Relaxed structures from a DFT study of these cases:
- a 2-atom Zn cluster on bare α-Al2O3(0001)
- a single Zn adatom on bare α-Al2O3(0001)
- a 3-atom Zn cluster on bare α-Al2O3(0001)
- a 4-atom Zn cluster on bare α-Al2O3(0001)
- a 5-atom Zn cluster on bare α-Al2O3(0001)
- a 6-atom Zn cluster on bare α-Al2O3(0001)

They can include metastable forms and reference structures, such as a clean host or a free molecule. Learned potentials proposed many of the starting structures, and made any amorphous part.

A slab (Al56O84Zn3), relaxed in r2SCAN+rVV10 with the first 35 atoms held:
143
Lattice="12.5758 0 0 -6.2879 10.891 0 0 0 25.3" pbc="T T F"
Al 0.001 0 2
Al 8.085 1.556 2
Al 3.594 3.112 2
Al -0.897 4.668 2
Al 7.187 6.224 2
Al 2.696 7.78 2
Al -1.796 9.336 2
O 11.002 0.59 2.137
O 1.299 1.069 2.137
O 3.871 1.453 2.137
O 6.511 2.146 2.137
O 9.383 2.625 2.137
O -0.621 3.009 2.137
O 2.019 3.702 2.137
O 4.892 4.181 2.137
O 7.464 4.565 2.137
O -2.472 5.258 2.137
O 0.401 5.737 2.137
O 2.972 6.121 2.137
O 5.612 6.814 2.137
O -4.091 7.293 2.137
O -1.519 7.677 2.137
O 1.121 8.369 2.137
O 3.994 8.848 2.137
O 6.565 9.233 2.137
O -3.37 9.925 2.137
O -0.498 10.404 2.137
O 2.074 10.789 2.137
Al 5.39 1.038 3.002
Al 0.899 2.593 3.002
Al 8.984 4.149 3.002
Al 4.492 5.705 3.002
Al 0.001 7.261 3.002
Al -4.49 8.817 3.002
Al 3.594 10.373 3.002
Al 2.7 0.519 3.286
Al 10.783 2.083 3.285
Al 6.287 3.635 3.287
Al 1.796 5.182 3.284
Al -2.691 6.742 3.291
Al 5.394 8.29 3.278
Al 0.89 9.854 3.282
O 4.285 0.058 4.281
O 6.818 0.558 4.303
O 9.588 0.934 4.292
O -0.232 1.6 4.302
O 2.294 2.107 4.281
O 5.109 2.478 4.277
O 7.868 3.187 4.28
O 10.383 3.675 4.287
O 0.603 4.03 4.277
O 3.379 4.729 4.275
O 5.893 5.235 4.279
O 8.695 5.608 4.292
O -1.118 6.284 4.282
O 1.391 6.775 4.262
O 4.202 7.178 4.281
O 6.973 7.849 4.282
O -3.093 8.343 4.281
O -0.285 8.715 4.275
O 2.492 9.395 4.27
O 5.003 9.906 4.285
O -4.773 10.267 4.283
Al 2.663 7.752 5.147
Al 8.086 1.602 5.194
Al 3.594 3.107 5.173
Al -0.895 4.669 5.19
Al 7.184 6.231 5.187
Al -1.791 9.328 5.179
Al -6.255 10.878 5.188
Al 3.596 10.366 5.469
Al 5.396 1.033 5.593
Al 0.887 2.597 5.596
Al 8.986 4.176 5.603
Al 4.497 5.695 5.612
Al -0.011 7.254 5.621
Al -4.478 8.808 5.59
O 4.715 4.057 6.443
O 2.98 6.359 6.43
O 1.317 8.268 6.429
O 1.083 0.962 6.485
O 3.881 1.649 6.475
O 6.707 2.016 6.491
O 9.188 2.547 6.477
O -0.623 3.209 6.494
O 2.19 3.584 6.463
O 7.467 4.784 6.491
O -2.295 5.162 6.504
O 0.216 5.618 6.455
O 5.799 6.719 6.451
O 8.297 7.213 6.508
O -1.529 7.895 6.461
O 3.824 8.839 6.529
O 6.573 9.444 6.491
O -3.205 9.815 6.489
O -0.674 10.305 6.478
O 8.464 0.036 6.563
O 11.091 0.42 6.573
Al 5.406 8.257 7.444
Al 2.704 0.518 7.482
Al 10.766 2.131 7.538
Al 6.262 3.666 7.499
Al 1.807 5.19 7.47
Al -2.666 6.753 7.514
Al 0.868 9.806 7.498
Al 3.599 3.132 7.748
Al 2.679 7.735 7.719
Al 0.007 0.004 7.804
Al 8.069 1.596 7.815
Al -0.875 4.721 7.788
Al 7.161 6.219 7.784
Al -1.781 9.314 7.763
Al 3.549 10.426 8.013
O 6.956 0.437 8.624
O 9.604 1.148 8.595
O -0.39 1.537 8.638
O 2.478 2.005 8.611
O 5.112 2.69 8.621
O 0.635 4.258 8.633
O 3.216 4.662 8.559
O 6.006 5.142 8.614
O 8.698 5.831 8.648
O 1.545 6.67 8.554
O 4.22 7.329 8.586
O 6.767 7.768 8.647
O -2.904 8.229 8.646
O -0.266 8.875 8.598
O 2.334 9.29 8.604
O 5.093 9.778 8.627
O -4.773 10.469 8.648
O -2.194 10.846 8.624
O 7.674 3.12 8.651
O -2.015 3.608 8.653
O -1.243 6.244 8.657
Al -4.477 8.809 8.749
Al 5.382 1.032 8.782
Al 0.91 2.605 8.795
Al 8.981 4.178 8.823
Al 4.46 5.675 9.19
Al 0.051 7.275 9.173
Zn 4.456 8.906 10.351
Zn 1.879 8.397 10.768
Zn 3.823 6.715 11.37

A slab (Al56O84Zn3), relaxed in r2SCAN+rVV10 with the first 35 atoms held:
143
Lattice="12.5758 0 0 -6.2879 10.891 0 0 0 25.3" pbc="T T F"
Al 0.001 0 2
Al 8.085 1.556 2
Al 3.594 3.112 2
Al -0.897 4.668 2
Al 7.187 6.224 2
Al 2.696 7.78 2
Al -1.796 9.336 2
O 11.002 0.59 2.137
O 1.299 1.069 2.137
O 3.871 1.453 2.137
O 6.511 2.146 2.137
O 9.383 2.625 2.137
O -0.621 3.009 2.137
O 2.019 3.702 2.137
O 4.892 4.181 2.137
O 7.464 4.565 2.137
O -2.472 5.258 2.137
O 0.401 5.737 2.137
O 2.972 6.121 2.137
O 5.612 6.814 2.137
O -4.091 7.293 2.137
O -1.519 7.677 2.137
O 1.121 8.369 2.137
O 3.994 8.848 2.137
O 6.565 9.233 2.137
O -3.37 9.925 2.137
O -0.498 10.404 2.137
O 2.074 10.789 2.137
Al 5.39 1.038 3.002
Al 0.899 2.593 3.002
Al 8.984 4.149 3.002
Al 4.492 5.705 3.002
Al 0.001 7.261 3.002
Al -4.49 8.817 3.002
Al 3.594 10.373 3.002
Al 2.689 0.517 3.283
Al 10.784 2.074 3.283
Al 6.291 3.638 3.282
Al 1.797 5.186 3.284
Al -2.699 6.742 3.285
Al 5.396 8.298 3.286
Al 0.9 9.849 3.277
O 4.287 0.064 4.272
O 6.796 0.569 4.282
O 9.599 0.931 4.276
O -0.208 1.617 4.281
O 2.32 2.118 4.297
O 5.099 2.491 4.288
O 7.855 3.16 4.296
O 10.378 3.665 4.283
O 0.613 4.044 4.285
O 3.376 4.739 4.279
O 5.891 5.23 4.28
O 8.691 5.586 4.276
O -1.112 6.286 4.284
O 1.397 6.789 4.281
O 4.203 7.162 4.284
O 6.97 7.84 4.276
O -3.088 8.331 4.274
O -0.292 8.725 4.291
O 2.477 9.399 4.283
O 4.989 9.898 4.278
O -4.775 10.27 4.272
Al 8.111 1.546 5.175
Al 3.597 3.144 5.194
Al -0.905 4.66 5.178
Al 7.188 6.225 5.185
Al 2.697 7.779 5.175
Al -1.824 9.326 5.179
Al -6.278 10.884 5.181
Al 5.384 1.04 5.494
Al 0.905 2.584 5.592
Al 8.971 4.155 5.595
Al 4.497 5.721 5.594
Al -0.008 7.255 5.576
Al -4.5 8.811 5.627
Al 3.615 10.368 5.582
O 8.3 7.167 6.446
O 6.549 9.452 6.443
O -3.173 9.816 6.435
O 8.375 0.107 6.462
O 11.169 0.481 6.481
O 1.122 0.971 6.477
O 3.954 1.619 6.548
O 9.175 2.517 6.477
O -0.613 3.213 6.474
O 2.209 3.582 6.483
O 4.698 4.1 6.471
O 7.461 4.763 6.486
O -2.3 5.143 6.477
O 0.216 5.646 6.483
O 2.974 6.34 6.476
O 5.784 6.71 6.482
O -1.489 7.897 6.492
O 1.289 8.262 6.471
O 3.796 8.765 6.501
O -0.673 10.373 6.504
O 6.614 1.982 6.56
Al 0.908 9.848 7.379
Al 2.667 0.468 7.531
Al 10.789 2.062 7.477
Al 6.276 3.678 7.522
Al 1.796 5.191 7.48
Al -2.729 6.759 7.493
Al 5.434 8.305 7.502
Al 8.098 1.565 7.78
Al 3.584 3.136 7.803
Al -0.911 4.663 7.755
Al 7.197 6.271 7.778
Al 2.706 7.78 7.76
Al -1.867 9.321 7.783
Al -6.258 10.861 7.767
Al 5.357 1.078 8.139
O 6.93 0.427 8.596
O 9.599 1.129 8.633
O -0.4 1.51 8.62
O 2.459 2.005 8.625
O 5.118 2.715 8.602
O 7.69 3.082 8.631
O -2.025 3.547 8.617
O 0.618 4.247 8.616
O 3.191 4.669 8.636
O 6.07 5.151 8.642
O 8.703 5.8 8.632
O -1.316 6.183 8.626
O 1.567 6.688 8.616
O 4.211 7.381 8.64
O 6.821 7.789 8.607
O -2.977 8.225 8.588
O -0.271 8.926 8.617
O 2.269 9.329 8.638
O 5.176 9.78 8.633
O -4.761 10.412 8.593
O -2.172 10.869 8.601
Al -0.019 7.245 8.726
Al 0.887 2.586 8.792
Al 8.983 4.151 8.799
Al 4.497 5.729 8.822
Al 3.615 10.368 8.776
Al -4.502 8.812 9.277
Zn 0.679 10.145 10.32
Zn -3.458 9.136 11.496
Zn -1.112 9.742 11.951

A slab (Al56O84Zn3), relaxed in r2SCAN+rVV10 with the first 35 atoms held:
143
Lattice="12.5758 0 0 -6.2879 10.891 0 0 0 25.3" pbc="T T F"
Al 0.001 0 2
Al 8.085 1.556 2
Al 3.594 3.112 2
Al -0.897 4.668 2
Al 7.187 6.224 2
Al 2.696 7.78 2
Al -1.796 9.336 2
O 11.002 0.59 2.137
O 1.299 1.069 2.137
O 3.871 1.453 2.137
O 6.511 2.146 2.137
O 9.383 2.625 2.137
O -0.621 3.009 2.137
O 2.019 3.702 2.137
O 4.892 4.181 2.137
O 7.464 4.565 2.137
O -2.472 5.258 2.137
O 0.401 5.737 2.137
O 2.972 6.121 2.137
O 5.612 6.814 2.137
O -4.091 7.293 2.137
O -1.519 7.677 2.137
O 1.121 8.369 2.137
O 3.994 8.848 2.137
O 6.565 9.233 2.137
O -3.37 9.925 2.137
O -0.498 10.404 2.137
O 2.074 10.789 2.137
Al 5.39 1.038 3.002
Al 0.899 2.593 3.002
Al 8.984 4.149 3.002
Al 4.492 5.705 3.002
Al 0.001 7.261 3.002
Al -4.49 8.817 3.002
Al 3.594 10.373 3.002
Al 2.692 0.519 3.285
Al 10.788 2.071 3.285
Al 6.283 3.632 3.276
Al 1.796 5.184 3.285
Al -2.69 6.745 3.282
Al 5.391 8.303 3.284
Al 0.898 9.85 3.283
O 4.28 0.057 4.281
O 6.786 0.556 4.279
O 9.589 0.954 4.3
O -0.215 1.617 4.274
O 2.306 2.112 4.274
O 5.106 2.491 4.278
O 7.873 3.167 4.286
O 10.378 3.678 4.282
O 0.618 4.045 4.272
O 3.391 4.737 4.271
O 5.906 5.23 4.29
O 8.688 5.599 4.279
O -1.123 6.271 4.296
O 1.402 6.786 4.284
O 4.208 7.16 4.286
O 6.965 7.843 4.28
O -3.092 8.334 4.278
O -0.291 8.708 4.283
O 2.48 9.408 4.283
O 4.992 9.906 4.284
O -4.778 10.26 4.275
Al 0.008 0.007 5.186
Al 8.064 1.541 5.181
Al 3.586 3.114 5.165
Al -0.871 4.645 5.195
Al 7.187 6.248 5.181
Al 2.694 7.789 5.18
Al -1.803 9.326 5.18
Al 8.988 4.153 5.497
Al 5.376 1.024 5.574
Al 0.907 2.587 5.629
Al 4.484 5.712 5.576
Al -0.003 7.252 5.593
Al -4.493 8.828 5.592
Al 3.609 10.388 5.598
O 1.12 0.944 6.446
O -0.617 3.227 6.445
O 2.229 3.606 6.434
O 8.377 0.135 6.481
O 11.18 0.495 6.493
O 3.898 1.658 6.476
O 6.686 2.026 6.464
O 4.717 4.095 6.465
O 7.508 4.74 6.5
O -2.376 5.105 6.54
O 0.203 5.634 6.477
O 2.989 6.326 6.489
O 5.788 6.678 6.505
O 8.289 7.199 6.468
O -1.516 7.878 6.479
O 1.298 8.261 6.476
O 3.811 8.76 6.475
O 6.572 9.436 6.479
O -3.19 9.81 6.475
O -0.677 10.312 6.487
O 9.182 2.63 6.579
Al 6.262 3.613 7.378
Al 2.671 0.533 7.486
Al 1.79 5.151 7.494
Al -2.69 6.747 7.513
Al 5.397 8.325 7.482
Al 0.901 9.852 7.481
Al 10.868 2.079 7.556
Al 3.547 3.098 7.747
Al 0.024 0.04 7.782
Al 8.098 1.545 7.791
Al -0.834 4.626 7.815
Al 7.201 6.244 7.778
Al 2.694 7.783 7.756
Al -1.803 9.328 7.759
Al 9.043 4.144 8.148
O 6.958 0.457 8.632
O 9.616 1.137 8.639
O -0.326 1.555 8.635
O 2.439 2.003 8.566
O 5.124 2.693 8.598
O 7.677 3.127 8.615
O -2 3.553 8.618
O 0.675 4.188 8.595
O 3.217 4.627 8.628
O 6.066 5.094 8.636
O 8.708 5.777 8.585
O -1.275 6.186 8.614
O 1.584 6.668 8.624
O 4.22 7.387 8.624
O 6.786 7.749 8.642
O -2.918 8.223 8.636
O -0.273 8.914 8.62
O 2.304 9.317 8.617
O 5.184 9.797 8.629
O -4.758 10.462 8.63
O -2.211 10.844 8.629
Al 5.369 1.016 8.729
Al 4.484 5.728 8.715
Al 0.011 7.256 8.8
Al -4.49 8.814 8.814
Al 3.611 10.374 8.808
Al 0.933 2.59 9.296
Zn 6.605 3.681 10.323
Zn 2.199 2.817 11.406
Zn 4.623 3.27 11.754

A slab (Al56O84Zn3), relaxed in PBEsol with the first 35 atoms held:
143
Lattice="12.5758 0 0 -6.2879 10.891 0 0 0 25.3" pbc="T T F"
Al 0.001 0 2
Al 8.085 1.556 2
Al 3.594 3.112 2
Al -0.897 4.668 2
Al 7.187 6.224 2
Al 2.696 7.78 2
Al -1.796 9.336 2
O 11.002 0.59 2.137
O 1.299 1.069 2.137
O 3.871 1.453 2.137
O 6.511 2.146 2.137
O 9.383 2.625 2.137
O -0.621 3.009 2.137
O 2.019 3.702 2.137
O 4.892 4.181 2.137
O 7.464 4.565 2.137
O -2.472 5.258 2.137
O 0.401 5.737 2.137
O 2.972 6.121 2.137
O 5.612 6.814 2.137
O -4.091 7.293 2.137
O -1.519 7.677 2.137
O 1.121 8.369 2.137
O 3.994 8.848 2.137
O 6.565 9.233 2.137
O -3.37 9.925 2.137
O -0.498 10.404 2.137
O 2.074 10.789 2.137
Al 5.39 1.038 3.002
Al 0.899 2.593 3.002
Al 8.984 4.149 3.002
Al 4.492 5.705 3.002
Al 0.001 7.261 3.002
Al -4.49 8.817 3.002
Al 3.594 10.373 3.002
Al 2.693 0.515 3.298
Al 10.778 2.078 3.302
Al 6.294 3.624 3.293
Al 1.788 5.185 3.296
Al -2.69 6.743 3.295
Al 5.396 8.305 3.29
Al 0.897 9.858 3.297
O 4.283 0.075 4.286
O 6.793 0.568 4.291
O 9.596 0.929 4.289
O -0.222 1.615 4.301
O 2.29 2.108 4.29
O 5.094 2.514 4.311
O 7.866 3.176 4.284
O 10.388 3.667 4.291
O 0.611 4.042 4.297
O 3.379 4.727 4.299
O 5.89 5.239 4.276
O 8.711 5.596 4.271
O -1.097 6.288 4.285
O 1.425 6.776 4.311
O 4.193 7.161 4.293
O 6.955 7.832 4.291
O -3.089 8.338 4.284
O -0.274 8.713 4.292
O 2.479 9.403 4.295
O 4.987 9.891 4.292
O -4.782 10.266 4.287
Al 8.091 1.565 5.193
Al 3.557 3.093 5.208
Al -0.901 4.67 5.203
Al 7.225 6.21 5.163
Al 2.691 7.81 5.206
Al -1.793 9.339 5.185
Al 6.285 10.883 5.199
Al 4.499 5.711 5.48
Al 5.393 1.045 5.604
Al 0.875 2.583 5.614
Al 8.994 4.143 5.636
Al 0.003 7.25 5.607
Al -4.484 8.824 5.626
Al 3.595 10.386 5.598
O 7.45 4.784 6.446
O 8.38 0.092 6.513
O 11.158 0.464 6.532
O 1.107 0.964 6.508
O 3.885 1.685 6.509
O 6.683 2.043 6.5
O 9.199 2.507 6.477
O -0.625 3.209 6.525
O 2.181 3.572 6.496
O -2.277 5.159 6.47
O 0.228 5.638 6.514
O 5.708 6.675 6.543
O 8.277 7.18 6.451
O -1.503 7.883 6.485
O 1.318 8.234 6.507
O 3.808 8.752 6.518
O 6.555 9.441 6.469
O -3.174 9.834 6.459
O -0.671 10.318 6.495
O 4.717 4.194 6.571
O 3.075 6.285 6.589
Al 2.68 0.48 7.519
Al 10.753 2.097 7.543
Al 6.344 3.632 7.53
Al -2.704 6.747 7.493
Al 5.421 8.329 7.478
Al 0.898 9.86 7.51
Al 1.754 5.147 7.562
Al 7.233 6.223 7.748
Al 8.096 1.585 7.793
Al 3.567 3.079 7.838
Al -0.96 4.661 7.814
Al 2.694 7.781 7.837
Al -1.816 9.331 7.772
Al -6.271 10.87 7.806
Al 4.465 5.64 8.029
O 7.712 3.111 8.638
O 3.182 4.631 8.626
O 6.053 5.155 8.629
O 8.726 5.786 8.589
O 6.818 7.765 8.623
O -2.942 8.228 8.596
O -0.279 8.933 8.644
O -4.758 10.42 8.644
O 6.986 0.45 8.657
O 9.597 1.161 8.681
O -0.425 1.501 8.679
O 2.452 1.968 8.681
O 5.128 2.704 8.654
O 10.488 3.578 8.69
O 0.577 4.243 8.688
O -1.319 6.198 8.667
O 1.57 6.665 8.673
O 4.266 7.298 8.668
O 2.296 9.298 8.682
O 5.172 9.749 8.678
Al 3.596 10.389 8.691
O -2.199 10.857 8.655
Al 5.4 1.033 8.758
Al 0.874 2.578 8.801
Al -0.014 7.265 8.772
Al 8.945 4.185 9.223
Al -4.445 8.811 9.21
Zn 5.41 7.053 10.366
Zn 7.22 5.227 10.923
Zn 7.535 7.827 11.423

A slab (Al56O84Zn3), relaxed in rev-vdW-DF2 with the first 35 atoms held:
143
Lattice="12.5758 0 0 -6.2879 10.891 0 0 0 25.3" pbc="T T F"
Al 0.001 0 2
Al 8.085 1.556 2
Al 3.594 3.112 2
Al -0.897 4.668 2
Al 7.187 6.224 2
Al 2.696 7.78 2
Al -1.796 9.336 2
O 11.002 0.59 2.137
O 1.299 1.069 2.137
O 3.871 1.453 2.137
O 6.511 2.146 2.137
O 9.383 2.625 2.137
O -0.621 3.009 2.137
O 2.019 3.702 2.137
O 4.892 4.181 2.137
O 7.464 4.565 2.137
O -2.472 5.258 2.137
O 0.401 5.737 2.137
O 2.972 6.121 2.137
O 5.612 6.814 2.137
O -4.091 7.293 2.137
O -1.519 7.677 2.137
O 1.121 8.369 2.137
O 3.994 8.848 2.137
O 6.565 9.233 2.137
O -3.37 9.925 2.137
O -0.498 10.404 2.137
O 2.074 10.789 2.137
Al 5.39 1.038 3.002
Al 0.899 2.593 3.002
Al 8.984 4.149 3.002
Al 4.492 5.705 3.002
Al 0.001 7.261 3.002
Al -4.49 8.817 3.002
Al 3.594 10.373 3.002
Al 2.694 0.515 3.306
Al 10.779 2.077 3.309
Al 6.293 3.624 3.301
Al 1.789 5.186 3.304
Al -2.69 6.743 3.303
Al 5.396 8.305 3.299
Al 0.897 9.857 3.305
O 4.28 0.073 4.297
O 6.792 0.568 4.299
O 9.595 0.931 4.3
O -0.222 1.615 4.308
O 2.292 2.107 4.298
O 5.094 2.514 4.321
O 7.866 3.175 4.293
O 10.389 3.667 4.301
O 0.612 4.044 4.304
O 3.379 4.726 4.308
O 5.892 5.237 4.29
O 8.711 5.598 4.282
O -1.099 6.287 4.296
O 1.425 6.776 4.322
O 4.195 7.16 4.304
O 6.954 7.829 4.304
O -3.089 8.338 4.294
O -0.275 8.713 4.301
O 2.477 9.404 4.302
O 4.989 9.891 4.301
O -4.782 10.266 4.297
Al 8.089 1.563 5.202
Al 3.557 3.093 5.219
Al -0.899 4.67 5.212
Al 7.226 6.208 5.181
Al 2.693 7.812 5.215
Al -1.794 9.338 5.198
Al 6.285 10.885 5.209
Al 4.497 5.709 5.5
Al 5.392 1.044 5.625
Al 0.878 2.584 5.632
Al 8.996 4.143 5.646
Al 0.004 7.251 5.627
Al -4.488 8.823 5.641
Al 3.596 10.386 5.624
O 8.371 0.096 6.526
O 11.167 0.474 6.542
O 1.111 0.964 6.523
O 3.881 1.683 6.527
O 6.685 2.046 6.515
O 9.202 2.509 6.499
O -0.626 3.211 6.537
O 2.184 3.575 6.512
O 7.459 4.782 6.471
O -2.279 5.16 6.495
O 0.23 5.634 6.531
O 8.28 7.18 6.475
O -1.507 7.882 6.504
O 1.318 8.241 6.524
O 3.809 8.752 6.53
O 6.552 9.441 6.493
O -3.179 9.831 6.485
O -0.671 10.312 6.513
O 4.72 4.187 6.591
O 3.066 6.283 6.604
O 5.705 6.674 6.569
Al 2.681 0.486 7.535
Al 10.761 2.091 7.549
Al 6.342 3.63 7.544
Al -2.702 6.748 7.514
Al 5.417 8.329 7.512
Al 0.895 9.86 7.524
Al 1.76 5.149 7.576
Al 8.095 1.575 7.806
Al -0.946 4.663 7.828
Al 7.229 6.228 7.784
Al -1.815 9.33 7.796
Al -6.274 10.876 7.822
Al 3.57 3.081 7.859
Al 2.69 7.787 7.851
Al 4.476 5.651 8.079
O 8.726 5.788 8.631
O 6.818 7.768 8.648
O -2.94 8.229 8.636
O 6.98 0.452 8.687
O 9.598 1.156 8.705
O -0.417 1.507 8.707
O 2.453 1.975 8.712
O 5.127 2.696 8.686
O 7.713 3.101 8.665
O 10.501 3.575 8.711
O 0.584 4.238 8.714
O 3.187 4.635 8.653
O 6.061 5.144 8.652
O -1.311 6.197 8.695
O 1.565 6.671 8.7
O 4.251 7.311 8.687
O -0.279 8.928 8.676
O 2.297 9.302 8.714
O 5.168 9.764 8.713
O -4.761 10.428 8.669
O -2.196 10.857 8.684
Al 3.593 10.389 8.838
Al 5.399 1.032 8.863
Al 0.878 2.579 8.901
Al -0.013 7.266 8.876
Al 8.954 4.175 9.199
Al -4.459 8.811 9.209
Zn 5.185 7.137 10.598
Zn 7.123 5.177 10.984
Zn 7.466 7.978 11.52

A slab (Al56O84Zn3), relaxed in PBEsol with the first 35 atoms held:
143
Lattice="12.5758 0 0 -6.2879 10.891 0 0 0 25.3" pbc="T T F"
Al 0.001 0 2
Al 8.085 1.556 2
Al 3.594 3.112 2
Al -0.897 4.668 2
Al 7.187 6.224 2
Al 2.696 7.78 2
Al -1.796 9.336 2
O 11.002 0.59 2.137
O 1.299 1.069 2.137
O 3.871 1.453 2.137
O 6.511 2.146 2.137
O 9.383 2.625 2.137
O -0.621 3.009 2.137
O 2.019 3.702 2.137
O 4.892 4.181 2.137
O 7.464 4.565 2.137
O -2.472 5.258 2.137
O 0.401 5.737 2.137
O 2.972 6.121 2.137
O 5.612 6.814 2.137
O -4.091 7.293 2.137
O -1.519 7.677 2.137
O 1.121 8.369 2.137
O 3.994 8.848 2.137
O 6.565 9.233 2.137
O -3.37 9.925 2.137
O -0.498 10.404 2.137
O 2.074 10.789 2.137
Al 5.39 1.038 3.002
Al 0.899 2.593 3.002
Al 8.984 4.149 3.002
Al 4.492 5.705 3.002
Al 0.001 7.261 3.002
Al -4.49 8.817 3.002
Al 3.594 10.373 3.002
Al 2.689 0.518 3.297
Al 10.784 2.074 3.296
Al 6.291 3.638 3.295
Al 1.797 5.187 3.297
Al -2.699 6.742 3.297
Al 5.395 8.298 3.3
Al 0.9 9.85 3.29
O 4.285 0.066 4.281
O 6.795 0.566 4.291
O 9.6 0.932 4.286
O -0.209 1.618 4.291
O 2.319 2.116 4.306
O 5.102 2.493 4.296
O 7.855 3.161 4.306
O 10.379 3.663 4.292
O 0.615 4.046 4.295
O 3.375 4.74 4.289
O 5.892 5.228 4.292
O 8.694 5.587 4.285
O -1.114 6.286 4.293
O 1.398 6.788 4.291
O 4.205 7.162 4.293
O 6.969 7.841 4.287
O -3.088 8.33 4.285
O -0.29 8.725 4.303
O 2.474 9.4 4.294
O 4.988 9.896 4.287
O -4.773 10.271 4.284
Al 8.108 1.546 5.19
Al 3.597 3.143 5.207
Al -0.905 4.66 5.191
Al 7.19 6.226 5.197
Al 2.698 7.78 5.188
Al -1.822 9.328 5.194
Al -6.28 10.884 5.193
Al 5.384 1.04 5.51
Al 0.906 2.584 5.605
Al 8.972 4.153 5.608
Al 4.498 5.721 5.608
Al -0.007 7.256 5.587
Al -4.5 8.812 5.644
Al 3.613 10.368 5.599
O 8.375 0.106 6.484
O 11.169 0.481 6.501
O 1.123 0.973 6.499
O 9.178 2.519 6.498
O -0.61 3.213 6.495
O 2.206 3.582 6.503
O 4.7 4.101 6.492
O 7.464 4.761 6.507
O -2.302 5.141 6.497
O 0.216 5.651 6.505
O 2.976 6.337 6.495
O 5.783 6.709 6.506
O 8.301 7.166 6.465
O -1.485 7.894 6.517
O 1.285 8.26 6.495
O 3.797 8.764 6.521
O 6.546 9.451 6.463
O -3.172 9.818 6.454
O -0.675 10.373 6.524
O 3.95 1.62 6.563
O 6.618 1.984 6.574
Al 0.906 9.85 7.419
Al 10.789 2.06 7.502
Al 6.277 3.675 7.547
Al 1.798 5.189 7.506
Al -2.729 6.759 7.519
Al 5.433 8.306 7.529
Al 2.667 0.469 7.555
Al 8.097 1.562 7.806
Al 3.587 3.133 7.828
Al -0.911 4.662 7.781
Al 7.198 6.273 7.804
Al 2.708 7.779 7.785
Al -1.867 9.325 7.812
Al -6.26 10.86 7.792
Al 5.358 1.075 8.165
O 6.934 0.426 8.633
O 5.121 2.716 8.638
O 0.62 4.256 8.648
O 1.576 6.68 8.649
O 6.816 7.789 8.644
O -2.974 8.223 8.624
O -4.761 10.418 8.628
O -2.179 10.87 8.639
O 9.6 1.139 8.671
O -0.41 1.504 8.654
O 2.468 1.999 8.659
O 7.681 3.077 8.665
O -2.016 3.539 8.651
O 3.185 4.662 8.672
O 6.08 5.144 8.678
O 8.704 5.811 8.67
O -1.326 6.178 8.66
Al -0.019 7.245 8.681
O 4.213 7.391 8.676
O -0.272 8.935 8.653
O 2.263 9.323 8.673
O 5.181 9.775 8.672
Al 0.887 2.585 8.776
Al 8.984 4.15 8.782
Al 4.499 5.728 8.811
Al 3.612 10.369 8.786
Al -4.5 8.814 9.315
Zn 0.688 10.147 10.397
Zn -3.455 9.155 11.525
Zn -1.124 9.764 12.005
